Relaxed structures from a DFT study of these cases:
- Ge on In's site with added H near the interface of amorphous HfO2 on amorphous In3GaZn2O8
- Ge on In's site near the interface of amorphous HfO2 on amorphous In3GaZn2O8

They can include metastable forms and reference structures, such as a clean host or a free molecule. Learned potentials proposed many of the starting structures, and made any amorphous part.

A periodic cell (Ga10GeHHf40In29O160Zn20, charge +2), relaxed in r2SCAN:
261
Lattice="11 0 0 0 11 0 0 0 26.6804" pbc="T T T"
O 4.342 5.75 0.34
In 1.712 9.253 0.257
O 5.04 0.029 0.527
Ga 0.837 4.086 0.748
O 3.464 8.271 0.738
O 10.506 5.399 0.93
In 9.627 1.841 0.951
Zn 5.022 1.896 1.081
O 0.396 7.795 1.14
O 6.997 5.312 1.431
Zn 6.894 7.4 1.427
O 7.4 9.651 1.473
O 8.843 7.344 1.618
In 9.589 9.4 1.786
O 0.57 2.619 1.927
O 0.673 10.234 1.894
In 1.878 0.964 1.957
O 1.937 5.055 1.995
In 4.847 9.516 1.962
In 3.647 6.52 2.12
Zn 7.182 0.449 2.179
In 8.868 5.253 2.344
O 3.549 2.174 2.437
Zn 5.893 4.131 2.425
Ga 0.716 6.452 2.41
O 9.198 0.419 2.477
O 6.4 2.29 2.501
O 9.127 3.197 2.805
O 5.378 7.619 2.78
O 3.105 10.424 2.947
Zn 3.005 3.816 3.305
O 2.094 7.339 3.32
O 4.593 5.022 3.488
O 5.774 10.735 3.526
O 10.493 5.908 3.677
In 1.497 9.255 3.664
Zn 4.221 0.868 3.837
O 10.235 9.1 3.899
Zn 7.7 2.407 3.959
In 10.981 3.407 3.995
O 0.663 1.3 4.284
O 7.872 5.614 4.269
In 9.918 0.151 4.488
In 9.209 7.376 4.641
In 5.772 6.554 4.668
O 1.844 3.971 4.819
O 7.982 0.685 4.978
O 7.258 8.077 4.954
In 6.623 9.952 5.29
O 3.488 1.392 5.505
O 7.042 3.085 5.696
O 9.814 3.698 5.688
O 3.831 6.914 5.676
O 1.805 9.34 5.741
Ga 8.096 4.63 5.869
In 1.516 1.13 6.22
In 2.592 5.286 6.229
O 4.72 9.758 6.302
O 6.281 5.47 6.407
Ga 3.336 8.518 6.408
O 10.599 0.042 6.515
O 9.893 7.853 6.55
Zn 5.436 3.601 6.773
Ga 4.258 0.46 6.902
Zn 0.231 9.179 6.914
In 7.616 1.413 6.978
O 7.383 10.342 7.237
O 5.555 1.628 7.462
O 3.811 4.236 7.531
O 8.751 5.257 7.527
O 1.094 5.481 7.626
In 10.582 3.951 7.701
O 2.733 0.275 7.907
O 0.837 2.209 7.934
Ga 9.157 6.997 7.956
O 9.046 2.335 8.114
Zn 6.472 6.037 8.21
O 2.947 8.059 8.196
In 10.293 0.576 8.564
H 4.206 7.501 8.749
O 0.487 9.736 8.805
O 7.594 7.481 8.885
Zn 1.466 6.795 8.998
O 6.256 4.306 9.125
In 7.024 9.568 9.094
O 10.42 6.993 9.287
Zn 2.105 1.81 9.362
O 4.965 7.131 9.375
Zn 5.445 1.206 9.453
In 2.606 9.743 9.472
In 4.218 4.281 9.573
O 4.959 10.3 9.649
O 9.046 10.012 9.747
O 7.296 1.252 9.76
In 8.008 3.369 9.801
O 10.072 4.203 9.817
O 3.965 2.288 9.873
Ga 10.531 8.813 10.255
O 10.488 1.152 10.533
O 2.973 5.846 10.457
O 1.33 8.039 10.618
O 2.366 0.309 10.812
Ga 9.912 5.873 10.779
Ge 4.104 7.135 10.954
O 1.708 2.982 11.112
O 8.109 5.283 11.225
O 6.694 9.069 11.181
In 8.558 0.549 11.273
In 7.324 7.154 11.306
O 9.37 7.674 11.418
O 3.677 8.736 11.481
In 10.661 3 11.594
Ga 5.168 10.043 11.58
O 8.544 2.676 11.786
Zn 0.806 0.355 11.928
In 3.573 1.826 11.94
O 4.091 3.947 12.049
O 10.901 9.666 12.103
O 5.451 0.826 12.219
In 2.099 4.731 12.194
O 10.974 5.231 12.172
O 5.316 6.575 12.152
In 1.393 8.24 12.732
Zn 8.163 4.181 12.942
O 8.119 10.643 13.076
O 10.819 1.502 13.165
Ga 5.022 4.996 13.192
In 9.261 8.833 13.208
O 2.379 6.46 13.377
O 2.604 0.944 13.571
O 5.171 9.785 13.581
O 6.473 4.114 13.767
O 7.689 7.505 13.773
O 1.244 3.849 13.974
O 10.738 7.526 13.956
Zn 5.947 8.097 14.091
Hf 6.338 0.412 14.228
O 9.291 4.619 14.419
Hf 0.095 5.599 14.415
Zn 3.381 10.336 14.386
O 2.29 8.733 14.621
Zn 9.749 0.721 14.702
Hf 1.178 1.966 14.739
O 4.374 5.32 14.892
O 5.23 1.946 15.06
O 8.029 0.468 15.41
Hf 3.131 6.968 15.367
O 0.45 10.899 15.359
Zn 8.307 6.687 15.483
O 10.432 2.392 15.697
O 4.915 7.946 15.662
Hf 5.858 3.911 15.761
O 1.55 5.824 15.931
O 5.744 10.701 16.071
O 2.48 2.397 16.228
O 6.962 5.49 16.345
O 10.045 5.982 16.252
O 3.067 10.754 16.29
O 7.516 2.844 16.366
Hf 9.302 3.893 16.439
Hf 1.345 9.731 16.697
Hf 4.322 1.232 16.827
O 7.679 8 16.918
Hf 5.82 8.949 17.209
Hf 7.817 0.979 17.347
O 4.684 3.429 17.309
O 2.496 7.857 17.268
O 10.805 8.308 17.373
O 0.135 4.115 17.61
Hf 0.658 6.443 17.702
O 9.487 10.718 17.656
Hf 2.016 3.34 17.92
O 8.634 4.673 18.202
O 5.946 1.283 18.263
O 9.242 2.107 18.272
Hf 7.084 6.028 18.33
Hf 9.04 8.831 18.305
O 5.323 7.397 18.41
O 4.494 9.913 18.511
O 7.216 10.04 18.481
O 1.284 10.682 18.47
O 3.374 1.902 18.661
O 2.195 5.186 18.745
O 0.905 2.143 19.129
Hf 10.486 0.576 19.247
O 5.995 4.822 19.323
Hf 5.244 3.009 19.433
Hf 3.612 8.16 19.384
Hf 10.051 3.7 19.456
O 10.678 5.885 19.51
O 8.339 7.218 19.451
O 1.492 7.721 19.721
O 10.018 9.495 19.975
Hf 5.901 10.708 20.032
Hf 2.506 0.686 20.082
O 6.836 2.431 20.476
O 4.523 1.045 20.712
O 9.828 1.959 20.719
O 8.702 4.528 20.73
Hf 1.529 5.788 20.662
O 3.631 6.593 20.666
O 2.718 9.713 20.723
O 5.084 9.049 20.9
O 0.642 0.191 21.007
O 0.489 4.005 21.043
O 4.306 3.698 21.134
Hf 9.285 6.375 21.139
Hf 0.702 9.082 21.188
O 7.347 10.666 21.36
O 2.305 1.935 21.706
O 0.099 6.994 21.878
Hf 7.485 3.475 21.982
Hf 0.325 2.151 22.09
O 8.012 7.63 22.077
Hf 4.404 5.498 22.226
O 6.418 5.2 22.387
O 2.262 5.646 22.549
Hf 3.904 9.137 22.594
Hf 4.151 2.154 22.652
Hf 8.204 9.54 22.661
O 1.961 8.57 22.817
O 10.217 9.414 22.788
O 4.199 0.036 23.11
O 8.872 5.398 23.084
O 6.19 2.355 23.244
O 8.887 2.627 23.278
O 4.807 7.375 23.276
O 4.035 4.054 23.626
O 0.604 0.679 23.724
O 0.434 3.259 23.817
Hf 7.259 6.594 23.802
Hf 1.348 6.876 23.837
O 7.278 8.652 24.265
O 8.609 10.929 24.259
Hf 9.72 4.215 24.541
O 3.209 1.837 24.556
Hf 7.518 1.714 24.686
Hf 10.505 10.258 24.688
O 6.128 0.193 24.933
O 10.932 5.914 24.919
O 3.734 9.202 24.86
O 5.753 5.798 24.999
O 2.8 6.308 25.062
O 0.579 8.508 25.241
Hf 4.121 0.123 25.262
Hf 1.171 1.904 25.268
O 8.05 3.511 25.504
O 8.398 6.267 25.505
Hf 3.861 4.322 25.6
Hf 4.483 7.386 25.595
Hf 7.281 9.884 26.067
O 10.834 0.579 26.198
O 10.603 3.138 26.205
O 9.287 9.15 26.224
O 2.178 3.504 26.299
Zn 6.769 4.702 26.301
O 5.296 3.158 26.355
Hf 10.026 7.112 26.363
O 2.374 0.315 26.51
O 6.035 8.295 26.558
O 7.918 0.964 26.661

A periodic cell (Ga10GeHHf40In29O160Zn20, charge +2), relaxed in r2SCAN:
261
Lattice="11 0 0 0 11 0 0 0 26.6804" pbc="T T T"
O 4.346 5.754 0.327
In 1.721 9.26 0.251
O 5.048 0.031 0.525
Ga 0.843 4.086 0.746
O 3.469 8.273 0.73
In 9.635 1.841 0.945
O 10.517 5.401 0.917
Zn 5.016 1.895 1.081
O 0.406 7.796 1.136
O 7.004 5.319 1.411
Zn 6.906 7.405 1.417
O 7.411 9.648 1.464
O 8.856 7.345 1.614
In 9.6 9.4 1.778
O 0.574 2.624 1.922
O 0.684 10.234 1.888
In 1.878 0.967 1.974
O 1.943 5.05 1.996
In 4.85 9.517 1.955
In 3.65 6.519 2.105
Zn 7.193 0.451 2.158
In 8.876 5.249 2.32
O 3.552 2.171 2.442
Zn 5.897 4.128 2.389
Ga 0.726 6.45 2.402
O 9.213 0.416 2.462
O 6.412 2.291 2.476
O 9.134 3.197 2.791
O 5.381 7.62 2.763
O 3.112 10.417 2.955
Zn 3.014 3.817 3.314
O 2.104 7.336 3.312
O 4.599 5.02 3.45
O 5.784 10.739 3.507
O 10.507 5.894 3.667
In 1.5 9.248 3.656
Zn 4.233 0.866 3.837
Zn 7.701 2.406 3.939
O 10.254 9.102 3.889
In 10.985 3.423 3.985
O 7.886 5.61 4.233
O 0.685 1.312 4.264
In 9.943 0.159 4.472
In 5.787 6.541 4.624
In 9.223 7.371 4.617
O 1.852 3.952 4.833
O 8.005 0.686 4.942
O 7.271 8.072 4.909
In 6.655 9.951 5.255
O 3.497 1.381 5.504
O 7.045 3.07 5.677
O 9.814 3.698 5.68
O 3.848 6.888 5.654
O 1.825 9.281 5.741
Ga 8.088 4.621 5.829
In 1.529 1.195 6.217
In 2.59 5.273 6.248
O 6.272 5.447 6.337
Ga 3.391 8.513 6.31
O 4.748 9.756 6.273
O 10.644 0.062 6.495
O 9.891 7.891 6.521
Zn 5.454 3.584 6.849
Ga 4.256 0.442 6.906
In 7.622 1.414 6.944
Zn 0.246 9.19 6.902
O 7.42 10.346 7.184
O 5.558 1.601 7.452
O 8.73 5.305 7.477
O 3.821 4.288 7.561
O 1.048 5.522 7.595
In 10.557 3.972 7.695
O 2.732 0.277 7.909
O 0.849 2.248 7.938
Ga 9.126 7.052 7.915
O 9.053 2.314 8.101
Zn 6.561 5.949 8.134
O 3.067 8.048 8.186
In 10.329 0.574 8.548
H 3.862 7.602 8.54
O 7.495 7.535 8.749
O 0.527 9.725 8.782
O 6.31 4.146 8.899
Zn 1.382 6.655 9.125
In 7.02 9.698 9.077
O 10.35 6.988 9.283
Zn 2.152 1.884 9.354
Zn 5.402 1.281 9.456
In 2.625 9.756 9.519
In 4.313 4.471 9.599
O 4.931 10.35 9.609
O 7.274 1.139 9.721
O 9.072 10.01 9.683
In 7.998 3.307 9.77
O 10.015 4.22 9.808
O 3.982 2.437 9.896
O 5.117 6.614 9.967
Ga 10.483 8.796 10.217
O 2.784 5.831 10.376
O 10.446 1.154 10.52
O 1.271 8.065 10.597
O 2.363 0.358 10.806
Ga 9.755 5.881 10.792
In 7.031 7.097 10.983
O 1.653 2.947 11.134
O 7.961 5.254 11.18
O 6.719 9.131 11.16
In 8.539 0.513 11.267
Ge 3.911 7.008 11.338
O 9.162 7.651 11.331
O 3.679 8.767 11.379
In 10.597 2.996 11.579
Ga 5.155 10.049 11.55
O 8.48 2.659 11.766
Zn 0.776 0.354 11.884
In 3.573 1.886 11.944
O 4.063 4.051 12.08
In 2.02 4.734 12.119
O 10.813 9.662 12.072
O 5.425 0.844 12.212
O 10.88 5.222 12.154
O 5.357 6.722 12.52
In 1.342 8.264 12.699
Zn 8.007 4.173 12.907
O 2.786 6.613 12.881
O 10.801 1.496 13.143
In 9.15 8.766 13.114
O 8.108 10.678 13.089
Ga 4.943 5.053 13.319
O 2.585 0.976 13.563
O 5.14 9.804 13.577
O 6.371 4.085 13.838
O 10.74 7.448 13.818
O 1.221 3.912 13.948
O 7.713 7.628 14.011
Zn 5.884 8.056 14.001
Hf 6.317 0.402 14.229
Zn 3.342 10.348 14.344
O 9.165 4.549 14.404
Hf 10.93 5.543 14.376
O 2.279 8.691 14.555
Zn 9.725 0.692 14.657
Hf 1.146 1.994 14.708
O 4.265 5.309 15.019
O 5.188 1.916 15.106
O 8.018 0.483 15.417
Hf 3.154 7.054 15.444
O 0.449 10.914 15.357
Zn 8.243 6.7 15.573
O 10.401 2.401 15.657
O 4.941 7.969 15.679
Hf 5.787 3.894 15.823
O 1.469 5.949 15.756
O 5.763 10.694 16.101
O 2.437 2.332 16.225
O 9.974 5.944 16.231
O 3.062 10.676 16.273
O 7.451 2.833 16.421
Hf 9.242 3.853 16.44
O 6.899 5.472 16.397
Hf 1.299 9.751 16.717
Hf 4.3 1.159 16.848
O 7.662 7.959 17.037
Hf 5.835 8.943 17.226
O 2.503 7.846 17.262
Hf 7.803 0.954 17.351
O 4.571 3.416 17.353
O 10.798 8.276 17.375
O 0.158 4.124 17.555
Hf 0.629 6.382 17.627
O 9.499 10.704 17.663
Hf 2.055 3.318 17.906
O 9.251 2.113 18.238
O 8.644 4.681 18.205
O 5.93 1.275 18.278
Hf 9.05 8.823 18.344
Hf 7.08 6.029 18.365
O 5.313 7.4 18.437
O 4.499 9.929 18.514
O 7.231 10.054 18.507
O 1.274 10.689 18.48
O 3.355 1.847 18.668
O 2.184 5.207 18.683
O 0.898 2.165 19.122
Hf 10.483 0.591 19.248
O 5.986 4.795 19.323
Hf 5.228 2.99 19.445
Hf 10.075 3.71 19.432
Hf 3.63 8.178 19.414
O 10.692 5.894 19.484
O 8.349 7.211 19.494
O 1.521 7.752 19.753
O 10.019 9.505 20
Hf 5.905 10.726 20.043
Hf 2.498 0.694 20.12
O 6.832 2.412 20.48
Hf 1.545 5.806 20.63
O 3.647 6.573 20.645
O 4.519 1.056 20.73
O 9.822 1.978 20.703
O 8.716 4.519 20.717
O 2.723 9.738 20.753
O 5.079 9.055 20.904
O 0.629 0.208 21.014
O 0.493 4.021 21.034
O 4.293 3.696 21.134
Hf 9.304 6.361 21.146
Hf 0.708 9.09 21.202
O 7.341 10.662 21.379
O 2.297 1.949 21.729
O 0.114 6.996 21.869
Hf 7.502 3.468 21.97
Hf 0.31 2.17 22.092
O 8.033 7.62 22.089
Hf 4.412 5.501 22.22
O 6.427 5.194 22.376
O 2.27 5.651 22.526
Hf 3.907 9.15 22.61
Hf 4.155 2.164 22.661
Hf 8.214 9.531 22.665
O 1.968 8.575 22.83
O 10.228 9.406 22.798
O 4.201 0.048 23.12
O 8.879 5.383 23.078
O 6.201 2.36 23.244
O 8.909 2.619 23.268
O 4.806 7.378 23.269
O 4.042 4.061 23.623
O 0.604 0.687 23.724
O 0.446 3.27 23.819
Hf 7.271 6.585 23.798
Hf 1.357 6.869 23.823
O 7.281 8.647 24.263
O 8.617 10.922 24.258
Hf 9.729 4.217 24.542
O 3.22 1.85 24.566
Hf 7.53 1.709 24.677
Hf 10.515 10.258 24.689
O 6.136 0.195 24.93
O 10.941 5.915 24.911
O 3.746 9.209 24.861
O 5.761 5.799 24.99
O 2.808 6.305 25.049
O 0.587 8.507 25.241
Hf 4.129 0.132 25.267
Hf 1.178 1.905 25.269
O 8.054 3.507 25.492
O 8.414 6.263 25.496
Hf 3.861 4.324 25.595
Hf 4.491 7.386 25.587
Hf 7.289 9.882 26.06
O 10.844 0.577 26.199
O 10.607 3.136 26.201
O 9.294 9.148 26.218
O 2.18 3.51 26.294
Zn 6.771 4.696 26.288
O 5.296 3.166 26.364
Hf 10.041 7.116 26.354
O 2.383 0.321 26.512
O 6.039 8.297 26.552
O 7.926 0.963 26.653

A periodic cell (Ga10GeHHf40In29O160Zn20, charge +1, net moment 1 μB), relaxed in r2SCAN:
261
Lattice="11 0 0 0 11 0 0 0 26.6804" pbc="T T T"
O 4.328 5.724 0.329
In 1.709 9.233 0.256
O 5.046 10.993 0.523
Ga 0.823 4.061 0.74
O 3.453 8.241 0.736
In 9.613 1.814 0.944
O 10.5 5.378 0.923
Zn 5.021 1.861 1.057
O 0.391 7.766 1.132
O 6.976 5.288 1.423
Zn 6.893 7.38 1.413
O 7.406 9.618 1.473
O 8.842 7.318 1.612
In 9.594 9.371 1.795
O 0.549 2.596 1.915
O 0.677 10.188 1.909
In 1.848 0.929 1.978
O 1.917 5.012 2.009
In 4.838 9.479 1.95
In 3.634 6.481 2.105
Zn 7.186 0.414 2.182
In 8.854 5.235 2.321
O 3.53 2.138 2.393
Zn 5.881 4.088 2.403
Ga 0.705 6.426 2.401
O 9.202 0.389 2.485
O 6.36 2.239 2.527
O 9.089 3.171 2.763
O 5.369 7.582 2.764
O 3.107 10.387 2.951
Zn 2.987 3.765 3.284
O 2.091 7.298 3.307
O 4.567 4.977 3.457
O 5.782 10.682 3.523
O 10.495 5.859 3.676
In 1.521 9.214 3.702
Zn 4.26 0.86 3.774
O 10.254 9.066 3.909
Zn 7.698 2.369 3.962
In 10.936 3.391 3.954
O 0.653 1.273 4.236
O 7.87 5.595 4.228
In 9.927 0.115 4.505
In 5.777 6.524 4.62
In 9.23 7.341 4.664
O 1.831 3.793 4.832
O 7.272 8.05 4.92
O 7.993 0.654 4.986
In 6.627 9.914 5.29
O 3.498 1.352 5.432
O 9.737 3.624 5.636
O 7.004 3.046 5.684
O 3.845 6.818 5.659
Ga 8.04 4.611 5.832
O 1.832 9.145 5.78
In 1.528 1.343 6.165
In 2.605 5.183 6.177
O 6.272 5.446 6.338
O 4.715 9.669 6.321
Ga 3.38 8.388 6.446
O 10.687 0.08 6.513
O 9.868 7.946 6.56
Ga 4.207 0.388 6.828
Zn 5.44 3.553 6.837
Zn 0.272 9.212 6.926
In 7.571 1.402 6.986
O 7.358 10.33 7.222
O 0.912 5.505 7.303
O 5.499 1.527 7.435
O 8.762 5.342 7.43
O 3.77 4.162 7.516
In 10.485 3.965 7.648
O 2.665 0.303 7.811
O 0.83 2.303 7.926
Ga 9.104 7.073 7.935
O 9.025 2.324 8.098
Zn 6.438 6.01 8.133
O 2.954 7.954 8.271
In 10.322 0.627 8.537
O 6.323 4.082 8.802
Zn 1.245 6.607 8.805
O 7.507 7.547 8.774
O 0.448 9.708 8.86
In 6.944 9.656 9.096
O 10.412 7.095 9.317
Zn 5.342 1.221 9.422
Zn 2.069 2.023 9.399
In 2.551 9.922 9.429
In 4.342 4.375 9.573
O 7.207 1.218 9.722
O 5.184 6.435 9.694
O 8.973 10.115 9.658
O 4.783 10.307 9.714
In 7.989 3.369 9.783
O 9.989 4.298 9.785
O 3.956 2.389 9.903
O 2.65 5.699 9.991
Ge 3.551 7.309 9.986
Ga 10.281 8.877 10.185
O 10.421 1.236 10.502
O 1.9 8.078 10.612
O 2.289 0.473 10.762
Ga 9.705 5.936 10.808
O 1.66 3.072 11.123
In 6.862 7.102 11.102
In 8.494 0.625 11.245
O 7.914 5.307 11.169
O 6.628 9.164 11.151
O 9.07 7.711 11.292
In 10.632 3.078 11.643
Ga 5.161 10.177 11.672
Zn 0.72 0.359 11.828
O 8.514 2.741 11.779
O 10.921 9.555 11.885
In 3.564 1.972 11.968
O 4.079 4.183 11.968
In 2.07 4.916 12.02
O 10.898 5.322 12.11
O 5.445 0.935 12.251
O 3.557 9.265 12.274
H 3.989 8.405 12.469
O 5.328 6.906 12.591
In 1.467 8.337 12.763
Zn 8.066 4.274 12.937
O 8.21 10.718 13.041
O 10.848 1.486 13.128
In 9.191 8.802 13.109
Ga 4.977 5.211 13.209
O 2.283 6.486 13.411
O 2.66 1.016 13.578
O 6.368 4.144 13.729
O 5.437 9.89 13.774
O 1.227 3.905 13.857
O 10.755 7.577 13.852
O 7.792 7.631 14.014
Zn 5.961 8.03 14.109
Hf 6.443 0.498 14.28
Zn 3.459 10.338 14.314
O 9.306 4.628 14.361
Hf 0.109 5.653 14.367
Zn 9.823 0.72 14.688
Hf 1.224 2.048 14.681
O 2.253 8.755 14.746
O 4.327 5.327 14.963
O 5.204 1.967 15.077
O 8.14 0.412 15.418
Hf 3.131 6.983 15.42
O 0.523 10.954 15.356
O 10.464 2.437 15.647
Zn 8.355 6.74 15.574
Hf 5.833 3.933 15.729
O 4.893 8.011 15.711
O 1.537 5.836 15.937
O 2.477 2.425 16.221
O 10.059 5.986 16.229
O 5.915 10.85 16.235
O 7.519 2.817 16.3
O 6.971 5.483 16.343
O 3.16 10.75 16.266
Hf 9.292 3.895 16.389
Hf 1.405 9.757 16.648
Hf 4.36 1.257 16.849
O 7.653 7.984 17.023
Hf 5.822 8.983 17.227
Hf 7.798 0.941 17.332
O 4.71 3.439 17.324
O 2.526 7.83 17.333
O 10.823 8.317 17.37
O 0.123 4.118 17.605
Hf 0.651 6.446 17.698
O 9.493 10.706 17.661
Hf 2.002 3.343 17.915
O 8.628 4.667 18.179
O 5.958 1.317 18.336
O 9.236 2.096 18.256
Hf 7.085 6.042 18.326
Hf 9.057 8.831 18.325
O 5.326 7.425 18.439
O 4.494 9.934 18.544
O 7.241 10.053 18.545
O 1.316 10.693 18.46
O 3.372 1.926 18.673
O 2.188 5.184 18.753
O 0.897 2.148 19.127
Hf 10.496 0.575 19.23
O 5.99 4.851 19.345
Hf 5.245 3.037 19.438
Hf 10.031 3.688 19.43
Hf 3.601 8.163 19.367
O 10.671 5.879 19.511
O 8.353 7.205 19.474
O 1.472 7.72 19.745
O 10.019 9.498 19.994
Hf 2.512 0.681 20.073
Hf 5.917 10.735 20.058
O 6.816 2.455 20.521
O 4.513 1.052 20.734
O 9.822 1.945 20.708
O 8.694 4.516 20.722
Hf 1.518 5.781 20.657
O 3.62 6.61 20.673
O 2.721 9.706 20.732
O 5.105 9.069 20.931
O 0.649 0.189 21.001
O 0.47 3.999 21.046
O 4.278 3.706 21.135
Hf 9.284 6.357 21.134
Hf 0.704 9.081 21.193
O 7.344 10.696 21.413
O 2.298 1.932 21.71
O 0.089 6.98 21.895
Hf 7.49 3.489 22.006
Hf 0.318 2.146 22.073
O 8.018 7.615 22.092
Hf 4.391 5.496 22.211
O 6.402 5.203 22.39
O 2.255 5.633 22.545
Hf 4.142 2.152 22.645
Hf 3.905 9.133 22.585
Hf 8.199 9.528 22.669
O 1.956 8.56 22.824
O 10.212 9.406 22.798
O 4.183 0.03 23.12
O 8.845 5.358 23.089
O 6.184 2.361 23.267
O 8.889 2.602 23.288
O 4.798 7.367 23.288
O 4.027 4.051 23.621
O 0.599 0.662 23.728
O 0.433 3.242 23.817
Hf 7.248 6.582 23.801
Hf 1.338 6.864 23.824
O 7.266 8.641 24.272
O 8.602 10.909 24.278
Hf 9.72 4.189 24.539
O 3.207 1.837 24.565
Hf 7.509 1.699 24.685
Hf 10.501 10.242 24.691
O 6.12 0.178 24.933
O 10.919 5.899 24.909
O 3.724 9.19 24.868
O 5.746 5.782 25
O 2.787 6.291 25.059
O 0.57 8.49 25.243
Hf 4.112 0.11 25.256
Hf 1.167 1.885 25.266
O 8.051 3.49 25.514
O 8.386 6.26 25.508
Hf 3.851 4.299 25.589
Hf 4.47 7.367 25.582
Hf 7.271 9.867 26.068
O 10.831 0.559 26.208
O 10.595 3.114 26.199
O 9.281 9.131 26.228
O 2.166 3.494 26.294
Zn 6.762 4.684 26.289
O 5.293 3.142 26.356
Hf 10.021 7.099 26.351
O 2.369 0.294 26.513
O 6.018 8.279 26.562
O 7.898 0.945 26.673
